Relaxed crystal structures

BiMnInO5 (Pbam), relaxed in r2SCAN+U:
{"group": "Pbam", "cell": {"a": 7.778, "b": 8.846, "c": 5.915}, "sites": [["Bi", "4g", 0.1581, 0.3446, 0], ["Mn", "4e", 0, 0, 0.2514], ["In", "4h", 0.1142, 0.6535, 0.5], ["O", "4f", 0, 0.5, 0.2664], ["O", "4g", 0.1482, 0.0593, 0], ["O", "4h", 0.1278, 0.0832, 0.5], ["O", "8i", 0.1237, 0.8171, 0.2436]]}

MnGaSbO5 (Pbam), relaxed in r2SCAN+U:
{"group": "Pbam", "cell": {"a": 7.452, "b": 8.51, "c": 5.707}, "sites": [["Sb", "4g", 0.1699, 0.3492, 0], ["Mn", "4e", 0, 0, 0.2579], ["Ga", "4h", 0.1115, 0.6465, 0.5], ["O", "4f", 0, 0.5, 0.2808], ["O", "4g", 0.1588, 0.0511, 0], ["O", "4h", 0.1436, 0.0837, 0.5], ["O", "8i", 0.1265, 0.8076, 0.2563]]}

MnAlSbO5 (Pbam), relaxed in r2SCAN+U:
{"group": "Pbam", "cell": {"a": 7.362, "b": 8.37, "c": 5.653}, "sites": [["Sb", "4g", 0.1671, 0.3472, 0], ["Mn", "4e", 0, 0, 0.2598], ["Al", "4h", 0.1111, 0.6436, 0.5], ["O", "4f", 0, 0.5, 0.2887], ["O", "4g", 0.1593, 0.0513, 0], ["O", "4h", 0.1515, 0.0818, 0.5], ["O", "8i", 0.1233, 0.8019, 0.2616]]}

LaMnGaO5 (Pbam), relaxed in r2SCAN+U:
{"group": "Pbam", "cell": {"a": 7.64, "b": 8.685, "c": 5.731}, "sites": [["La", "4g", 0.1416, 0.3288, 0], ["Mn", "4e", 0, 0, 0.2572], ["Ga", "4h", 0.1092, 0.6426, 0.5], ["O", "4f", 0, 0.5, 0.2805], ["O", "4g", 0.1503, 0.0504, 0], ["O", "4h", 0.1551, 0.065, 0.5], ["O", "8i", 0.0955, 0.7957, 0.2545]]}

LaMnInO5 (Pbam), relaxed in r2SCAN+U:
{"group": "Pbam", "cell": {"a": 7.828, "b": 8.956, "c": 5.915}, "sites": [["La", "4g", 0.1418, 0.3298, 0], ["Mn", "4e", 0, 0, 0.2498], ["In", "4h", 0.1135, 0.6501, 0.5], ["O", "4f", 0, 0.5, 0.2624], ["O", "4g", 0.1478, 0.0539, 0], ["O", "4h", 0.1384, 0.0648, 0.5], ["O", "8i", 0.0993, 0.8063, 0.2377]]}
